Relaxed structures: I-42m Cu2ZnGeSe4(101) on P63/mmc WS2(0001)

2 cells of Cu2ZnGeSe4(101) on 8 of WS2(0001), with [010] along [1-100]; the film is strained by +1.8% and −1.4% in the plane and +0.1% along its normal. The learned potential PET-MAD placed the film on the substrate, for up to three pairs of terminations. DFT then relaxed up to 6 Å on each side of the interface, with the rest of the substrate held and the rest of the film rigid, and the same atoms of each slab alone.

The interface (20 Cu, 10 Ge, 64 S, 40 Se, 32 W and 10 Zn atoms), relaxed in r2SCAN+rVV10:
176
Lattice="0 5.4861 0 -12.6696 0 0 0 0 61.44" pbc="T T F"
S -11.085 0.913 6.665
S -7.917 0.913 6.665
S -4.75 0.913 6.665
S -1.583 0.913 6.665
S -9.501 3.656 6.665
S -6.334 3.656 6.665
S -3.166 3.656 6.665
S 0.001 3.656 6.665
W -9.503 1.827 8.226
W -6.335 1.827 8.226
W -3.168 1.827 8.226
W 0 1.827 8.226
W -11.086 4.57 8.226
W -7.919 4.57 8.226
W -4.752 4.57 8.226
W -1.584 4.57 8.226
S -11.086 0.914 9.789
S -7.918 0.914 9.789
S -4.751 0.914 9.789
S -1.584 0.914 9.789
S -9.502 3.657 9.789
S -6.335 3.657 9.789
S -3.167 3.657 9.789
S 0 3.657 9.789
S -9.502 1.829 12.841
S -6.335 1.829 12.841
S -3.167 1.829 12.841
S 0 1.829 12.841
S -11.086 4.572 12.841
S -7.918 4.572 12.841
S -4.751 4.572 12.841
S -1.584 4.572 12.841
W -11.086 0.914 14.403
W -7.918 0.914 14.403
W -4.751 0.914 14.403
W -1.584 0.914 14.403
W -9.502 3.657 14.403
W -6.335 3.657 14.403
W -3.167 3.657 14.403
W 0 3.657 14.403
S -9.502 1.829 15.965
S -6.335 1.829 15.965
S -3.167 1.829 15.965
S 0 1.829 15.965
S -11.086 4.572 15.965
S -7.918 4.572 15.965
S -4.751 4.572 15.965
S -1.584 4.572 15.965
S -11.086 0.914 19.051
S -7.918 0.914 19.051
S -4.751 0.914 19.051
S -1.584 0.914 19.051
S -9.502 3.657 19.051
S -6.335 3.657 19.051
S -3.167 3.657 19.051
S 0 3.657 19.051
W -9.502 1.829 20.613
W -6.335 1.829 20.613
W -3.167 1.829 20.613
W 0 1.829 20.613
W -11.086 4.572 20.613
W -7.918 4.572 20.613
W -4.751 4.572 20.613
W -1.584 4.572 20.613
S -11.086 0.914 22.175
S -7.918 0.914 22.175
S -4.751 0.914 22.175
S -1.584 0.914 22.175
S -9.502 3.657 22.175
S -6.335 3.657 22.175
S -3.167 3.657 22.175
S 0 3.657 22.175
S -6.339 1.843 25.215
S -3.142 1.836 25.233
S -7.924 4.587 25.227
S -4.746 4.579 25.215
S -12.66 1.835 25.276
S -9.514 1.834 25.258
S -11.103 4.582 25.262
S -1.573 4.574 25.274
W -11.082 0.918 26.845
W -7.905 0.927 26.796
W -4.751 0.932 26.77
W -1.58 0.918 26.827
W -9.495 3.673 26.799
W -6.336 3.669 26.782
W -3.18 3.663 26.802
W -0.003 3.655 26.843
S -4.769 4.607 28.327
S -6.322 1.843 28.353
S -3.177 1.828 28.352
S -0.001 1.825 28.412
S -9.461 1.861 28.39
S -11.07 4.555 28.364
S -7.904 4.586 28.365
S -1.63 4.571 28.434
Cu -2.474 4.458 30.593
Cu -9.326 1.848 30.681
Se -4.299 3.044 31.019
Se -10.921 0.267 31.165
Zn -5.959 4.16 32.181
Se -8.194 3.126 32.301
Se -1.947 0.399 32.417
Zn -12.448 1.478 32.375
Cu -3.769 1.868 32.974
Cu -9.96 4.581 32.954
Se -5.628 0.51 33.701
Se -11.94 3.317 33.765
Ge -7.616 1.77 34.264
Ge -1.291 4.509 34.304
Se -9.511 0.437 34.867
Se -3.192 3.175 34.881
Cu -11.391 1.789 35.512
Cu -5.065 4.543 35.513
Se -0.556 0.391 36.141
Se -6.891 3.134 36.141
Zn -2.503 1.785 36.755
Zn -8.838 4.529 36.755
Se -4.452 0.406 37.391
Se -10.786 3.149 37.391
Cu -6.316 1.774 38.015
Cu -12.651 4.517 38.015
Se -8.188 0.437 38.679
Se -1.853 3.18 38.679
Ge -10.102 1.79 39.251
Ge -3.768 4.533 39.251
Se -12.03 0.451 39.828
Se -5.696 3.194 39.828
Cu -1.233 1.779 40.51
Cu -7.568 4.522 40.51
Se -3.086 0.391 41.123
Se -9.42 3.134 41.123
Zn -5.032 1.785 41.738
Zn -11.367 4.529 41.738
Se -6.981 0.406 42.373
Se -0.646 3.149 42.373
Cu -8.845 1.774 42.997
Cu -2.51 4.517 42.997
Se -10.717 0.437 43.662
Se -4.382 3.18 43.662
Ge -12.632 1.79 44.233
Ge -6.297 4.533 44.233
Se -1.89 0.451 44.81
Se -8.225 3.194 44.81
Cu -3.763 1.779 45.492
Cu -10.097 4.522 45.492
Se -5.615 0.391 46.105
Se -11.95 3.134 46.105
Zn -7.561 1.785 46.72
Zn -1.227 4.529 46.72
Se -9.51 0.406 47.355
Se -3.175 3.149 47.355
Cu -11.374 1.774 47.979
Cu -5.039 4.517 47.979
Se -0.576 0.437 48.644
Se -6.911 3.18 48.644
Ge -2.491 1.79 49.216
Ge -8.826 4.533 49.216
Se -4.385 0.429 49.814
Se -10.72 3.172 49.814
Cu -6.252 1.784 50.478
Cu -12.587 4.527 50.478
Se -8.088 0.356 51.085
Se -1.753 3.099 51.085
Zn -9.961 1.782 51.739
Zn -3.626 4.525 51.739
Se -12.012 0.489 52.313
Se -5.677 3.232 52.313
Cu -1.292 1.793 53.05
Cu -7.627 4.536 53.05
Ge -5.213 1.371 53.667
Ge -11.548 4.114 53.667
Se -3.11 0.353 53.763
Se -9.444 3.096 53.763
Se -6.973 0.597 54.798
Se -0.638 3.34 54.798

The strained slab of I-42m Cu2ZnGeSe4(101) alone (20 Cu, 10 Ge, 40 Se and 10 Zn atoms), relaxed in r2SCAN+rVV10:
80
Lattice="0 5.4861 0 -12.6696 0 0 0 0 38.4" pbc="T T F"
Se -10.944 0.185 7.139
Se -4.609 2.928 7.139
Cu -9.445 1.613 7.961
Cu -3.11 4.356 7.961
Zn -12.329 1.369 8.589
Zn -5.995 4.112 8.589
Se -1.964 0.516 8.988
Se -8.299 3.259 8.988
Cu -3.92 2.126 9.28
Cu -10.256 4.87 9.28
Se -5.655 0.527 10.102
Se -11.989 3.271 10.102
Ge -7.637 1.777 10.764
Ge -1.302 4.52 10.764
Se -9.549 0.438 11.322
Se -3.214 3.182 11.322
Cu -11.407 1.84 11.935
Cu -5.072 4.583 11.935
Se -0.54 0.391 12.599
Se -6.875 3.134 12.599
Zn -2.487 1.785 13.213
Zn -8.821 4.528 13.213
Se -4.435 0.406 13.848
Se -10.77 3.149 13.848
Cu -6.299 1.774 14.472
Cu -12.634 4.516 14.472
Se -8.171 0.436 15.137
Se -1.836 3.179 15.137
Ge -10.086 1.79 15.709
Ge -3.751 4.533 15.709
Se -12.014 0.451 16.286
Se -5.679 3.194 16.286
Cu -1.217 1.779 16.967
Cu -7.552 4.522 16.967
Se -3.069 0.391 17.581
Se -9.404 3.134 17.581
Zn -5.016 1.785 18.195
Zn -11.351 4.528 18.195
Se -6.964 0.406 18.83
Se -0.629 3.149 18.83
Cu -8.829 1.774 19.454
Cu -2.494 4.516 19.454
Se -10.7 0.436 20.119
Se -4.365 3.179 20.119
Ge -12.615 1.79 20.691
Ge -6.28 4.533 20.691
Se -1.873 0.451 21.268
Se -8.208 3.194 21.268
Cu -3.746 1.779 21.949
Cu -10.081 4.522 21.949
Se -5.598 0.391 22.563
Se -11.933 3.134 22.563
Zn -7.545 1.785 23.177
Zn -1.21 4.528 23.177
Se -9.493 0.406 23.812
Se -3.159 3.149 23.812
Cu -11.358 1.774 24.437
Cu -5.023 4.516 24.437
Se -0.56 0.436 25.101
Se -6.894 3.179 25.101
Ge -2.475 1.79 25.673
Ge -8.809 4.533 25.673
Se -4.369 0.429 26.271
Se -10.704 3.172 26.271
Cu -6.235 1.784 26.935
Cu -12.57 4.527 26.935
Se -8.071 0.355 27.542
Se -1.736 3.098 27.542
Zn -9.944 1.782 28.197
Zn -3.609 4.525 28.197
Se -11.995 0.488 28.77
Se -5.661 3.232 28.77
Cu -1.275 1.793 29.508
Cu -7.61 4.536 29.508
Ge -5.197 1.371 30.124
Ge -11.532 4.114 30.124
Se -3.093 0.353 30.22
Se -9.428 3.096 30.22
Se -6.957 0.597 31.256
Se -0.622 3.34 31.256

The strained slab of I-42m Cu2ZnGeSe4(101) alone (20 Cu, 10 Ge, 40 Se and 10 Zn atoms), relaxed in r2SCAN+rVV10:
80
Lattice="0 5.4861 0 -12.6696 0 0 0 0 38.4" pbc="T T F"
Se -6.774 0.357 7.194
Se -0.439 3.1 7.194
Se -10.655 0.097 8.173
Se -4.321 2.84 8.173
Ge -8.553 1.139 8.297
Ge -2.218 3.882 8.297
Cu -12.461 1.506 8.884
Cu -6.127 4.249 8.884
Se -1.762 0.266 9.642
Se -8.097 3.01 9.642
Zn -3.826 1.544 10.216
Zn -10.161 4.288 10.216
Se -5.696 0.106 10.85
Se -12.031 2.849 10.85
Cu -7.535 1.539 11.45
Cu -1.201 4.282 11.45
Se -9.4 0.182 12.133
Se -3.065 2.925 12.133
Ge -11.295 1.535 12.717
Ge -4.96 4.278 12.717
Se -0.554 0.196 13.294
Se -6.888 2.939 13.294
Cu -2.426 1.524 13.975
Cu -8.761 4.268 13.975
Se -4.278 0.136 14.589
Se -10.613 2.879 14.589
Zn -6.225 1.53 15.203
Zn -12.56 4.274 15.203
Se -8.174 0.151 15.838
Se -1.839 2.894 15.838
Cu -10.038 1.519 16.462
Cu -3.703 4.262 16.462
Se -11.91 0.182 17.127
Se -5.575 2.925 17.127
Ge -1.155 1.535 17.699
Ge -7.49 4.278 17.699
Se -3.083 0.196 18.276
Se -9.418 2.939 18.276
Cu -4.955 1.524 18.957
Cu -11.29 4.268 18.957
Se -6.808 0.136 19.571
Se -0.473 2.879 19.571
Zn -8.754 1.53 20.185
Zn -2.42 4.274 20.185
Se -10.703 0.151 20.82
Se -4.368 2.894 20.82
Cu -12.567 1.519 21.445
Cu -6.232 4.262 21.445
Se -1.769 0.182 22.109
Se -8.104 2.925 22.109
Ge -3.684 1.535 22.681
Ge -10.019 4.278 22.681
Se -5.612 0.196 23.258
Se -11.947 2.939 23.258
Cu -7.485 1.524 23.939
Cu -1.15 4.268 23.939
Se -9.337 0.136 24.553
Se -3.002 2.879 24.553
Zn -11.284 1.53 25.167
Zn -4.949 4.274 25.167
Se -0.562 0.151 25.802
Se -6.897 2.894 25.802
Cu -2.36 1.588 26.491
Cu -8.695 4.331 26.491
Se -4.23 0.189 27.056
Se -10.565 2.932 27.056
Ge -6.131 1.528 27.625
Ge -12.466 4.271 27.625
Se -8.105 0.292 28.301
Se -1.77 3.035 28.301
Cu -9.861 1.884 29.115
Cu -3.526 4.627 29.115
Se -11.805 0.268 29.39
Se -5.47 3.011 29.39
Zn -1.428 1.116 29.797
Zn -7.763 3.859 29.797
Cu -4.347 1.352 30.43
Cu -10.682 4.095 30.43
Se -9.159 2.697 31.255
Se -2.824 5.44 31.255
